Relaxed surfaces of Bi2O3 (Pbca)

Miller indices refer to the conventional cell with roughly a = 10.2 Å, b = 12.5 Å, c = 5.5 Å. A slab's termination, or an adsorbate's site, needn't be the most stable one. Unless it was free, the lattice is the bulk crystal's, which may come from another functional.

A (210) slab (48 Bi and 72 O atoms), relaxed in PBEsol:
120
Lattice="5.5143 0 0 0 26.9889 0 0 0 27.1775" pbc="T T F"
Bi 1.825 9.14 7.163
O 3.664 10.246 7.199
Bi 0.932 22.635 7.163
O 4.607 23.74 7.199
Bi 4.201 2.506 7.327
Bi 4.071 16 7.327
O 0.494 3.66 7.384
O 2.263 17.154 7.384
Bi 4.543 6.282 8.372
O 1.032 10.638 8.401
Bi 1.273 13.073 8.394
Bi 3.729 19.776 8.372
O 1.726 24.133 8.401
Bi 1.484 26.567 8.394
O 3.382 4.019 8.558
O 2.851 7.978 8.586
O 0.145 8.179 8.576
O 4.89 17.514 8.558
O 5.42 21.473 8.586
O 2.612 21.673 8.576
O 5.33 1.389 8.712
O 2.597 1.461 8.735
O 2.942 14.884 8.712
O 0.16 14.956 8.735
Bi 4.561 10.064 9.051
Bi 3.71 23.559 9.051
Bi 1.425 3.357 9.225
O 4.834 12.446 9.156
Bi 1.332 16.851 9.225
O 3.437 25.94 9.156
O 0.893 5.646 9.337
O 1.864 19.14 9.337
Bi 4.236 0.428 10.398
O 3.807 6.389 10.365
Bi 1.784 7.212 10.38
O 2.073 12.946 10.353
Bi 4.035 13.923 10.398
O 4.465 19.884 10.365
Bi 0.974 20.706 10.38
O 0.684 26.44 10.353
Bi 3.978 4.607 11.974
O 1.971 5.498 12.02
Bi 1.179 11.265 12.027
Bi 4.294 18.102 11.974
O 0.786 18.993 12.02
Bi 1.579 24.759 12.027
O 4.729 12.322 12.065
O 3.543 25.817 12.065
Bi 1.141 1.653 13.191
O 4.791 6.082 13.237
Bi 3.994 8.441 13.184
Bi 1.616 15.147 13.191
O 3.48 19.577 13.237
Bi 4.277 21.935 13.184
O 1.868 12.738 13.36
O 0.889 26.232 13.36
O 2.822 10.306 13.494
O 5.45 23.801 13.494
O 2.815 3.606 13.583
O 0.057 10.212 13.595
O 5.457 17.101 13.583
O 2.7 23.706 13.595
O 0.065 3.511 13.684
O 2.693 17.006 13.684
O 4.626 1.08 13.818
O 3.646 14.575 13.818
O 2.034 7.736 13.94
O 0.723 21.23 13.94
Bi 1.237 5.377 13.993
Bi 3.898 12.165 13.986
Bi 1.52 18.871 13.993
Bi 4.373 25.66 13.986
O 1.972 1.496 15.113
O 0.786 14.99 15.113
Bi 3.936 2.553 15.151
O 4.728 8.32 15.158
Bi 1.22 9.21 15.204
Bi 4.336 16.048 15.151
O 3.543 21.814 15.158
Bi 1.537 22.705 15.204
O 4.83 0.872 16.825
Bi 4.541 6.606 16.798
O 1.05 7.428 16.813
Bi 1.479 13.389 16.779
O 3.441 14.366 16.825
Bi 3.731 20.101 16.798
O 1.708 20.923 16.813
Bi 1.278 26.884 16.779
O 3.65 8.172 17.841
O 4.621 21.666 17.841
O 2.077 1.372 18.021
Bi 4.183 10.461 17.953
O 0.68 14.867 18.021
Bi 4.089 23.956 17.953
Bi 1.804 3.754 18.127
Bi 0.953 17.248 18.127
O 5.354 12.356 18.442
O 2.917 25.851 18.442
O 2.573 12.428 18.465
O 0.185 25.923 18.465
O 2.902 5.639 18.601
O 0.094 5.84 18.591
O 0.625 9.799 18.62
O 5.369 19.134 18.601
O 2.663 19.334 18.591
O 2.133 23.293 18.62
Bi 4.03 0.745 18.783
O 3.789 3.179 18.777
Bi 1.786 7.536 18.805
Bi 4.242 14.239 18.783
O 4.483 16.674 18.777
Bi 0.972 21.031 18.805
O 3.251 10.158 19.794
O 5.02 23.652 19.794
Bi 1.444 11.312 19.85
Bi 1.314 24.806 19.85
O 0.907 3.572 19.979
Bi 4.582 4.677 20.015
O 1.85 17.067 19.979
Bi 3.689 18.172 20.015

A (100) slab (16 Bi and 24 O atoms), relaxed in PBEsol:
40
Lattice="5.5143 0 0 0 12.4684 0 0 0 24.3118" pbc="T T F"
Bi 1.226 7.81 7.301
Bi 3.983 10.893 7.301
O 3.028 6.77 7.791
O 0.271 11.932 7.791
O 5.028 9.251 8.114
O 2.271 9.451 8.114
O 0.43 6.916 9.046
O 3.187 11.787 9.046
Bi 3.963 7.698 9.396
Bi 1.206 11.005 9.396
Bi 4.358 1.582 9.804
Bi 1.601 4.652 9.804
O 0.773 0.632 10.321
O 3.53 5.603 10.321
O 2.722 3.037 10.771
O 5.479 3.197 10.771
O 3.677 0.776 11.64
O 0.92 5.459 11.64
Bi 1.657 1.527 11.996
Bi 4.414 4.707 11.996
Bi 1.101 7.761 12.316
Bi 3.858 10.942 12.316
O 4.594 7.01 12.672
O 1.837 11.693 12.672
O 0.035 9.271 13.541
O 2.793 9.431 13.541
O 1.984 6.866 13.991
O 4.741 11.837 13.991
Bi 3.913 7.817 14.508
Bi 1.156 10.886 14.508
Bi 4.308 1.463 14.916
Bi 1.551 4.771 14.916
O 2.327 0.682 15.266
O 5.085 5.553 15.266
O 3.244 3.017 16.198
O 0.486 3.217 16.198
O 5.243 0.536 16.521
O 2.486 5.698 16.521
Bi 1.531 1.575 17.011
Bi 4.288 4.659 17.011

A (110) slab (32 Bi and 48 O atoms), relaxed in PBEsol:
80
Lattice="5.5143 0 0 0 16.1868 0 0 0 32.5686" pbc="T T F"
O 4.909 0.597 7.744
Bi 1.283 15.809 7.858
O 2.12 1.154 9.027
O 2.096 9.838 9.197
O 0.214 14.734 9.37
O 2.945 14.839 9.419
Bi 3.98 12.879 9.502
Bi 4.069 0.468 9.622
Bi 3.94 8.823 9.555
O 4.794 10.664 10.156
O 2.092 12.463 10.513
Bi 1.242 10.236 11.047
O 3.515 3.223 11.174
O 0.023 8.331 11.305
O 2.809 8.303 11.27
Bi 1.246 14.219 11.273
O 4.754 13.363 11.395
Bi 1.591 2.292 11.513
Bi 1.107 6.401 11.464
O 0.852 4.14 12.269
O 4.617 6.038 12.268
Bi 4.349 3.763 13.004
Bi 3.899 7.797 13.127
O 2.666 1.601 13.229
O 5.474 1.861 13.295
O 0.955 12.946 13.285
O 1.919 6.845 13.367
Bi 4.439 12.137 13.496
Bi 4.373 16.143 13.462
O 3.597 13.919 14.222
O 0.794 15.663 14.446
Bi 1.603 1.276 15.145
O 4.664 6.639 15.16
Bi 1.649 13.463 15.202
O 3.65 0.48 15.363
Bi 1.129 5.65 15.419
O 2.794 11.587 15.419
O 0.021 11.691 15.359
Bi 1.65 9.7 15.502
O 1.839 7.43 16.297
O 3.675 9.296 16.271
O 2.72 5.139 17.15
Bi 3.864 7.026 17.067
Bi 4.385 11.076 17.15
O 1.864 0.059 17.205
O 5.494 5.035 17.209
Bi 3.865 3.263 17.367
O 0.85 10.087 17.409
Bi 3.911 15.45 17.424
O 4.72 1.063 18.123
O 1.918 2.807 18.347
Bi 1.141 0.583 19.107
Bi 1.076 4.589 19.073
O 3.595 9.881 19.202
O 4.559 3.78 19.283
O 0.041 14.865 19.274
O 2.849 15.125 19.339
Bi 1.615 8.929 19.442
Bi 1.165 12.963 19.564
O 0.897 10.688 20.3
O 4.662 12.586 20.299
Bi 4.407 10.325 21.104
Bi 3.923 14.434 21.055
O 0.761 3.363 21.174
Bi 4.268 2.507 21.295
O 2.705 8.423 21.299
O 5.491 8.394 21.264
O 1.999 13.503 21.394
Bi 4.272 6.49 21.521
O 3.422 4.263 22.055
O 0.721 6.062 22.412
Bi 1.445 0.071 22.947
Bi 1.574 7.903 23.014
O 2.57 1.887 23.149
Bi 1.535 3.847 23.066
O 5.3 1.992 23.199
O 3.418 6.888 23.372
O 3.394 15.572 23.542
Bi 4.231 0.917 24.711
O 0.606 16.129 24.825
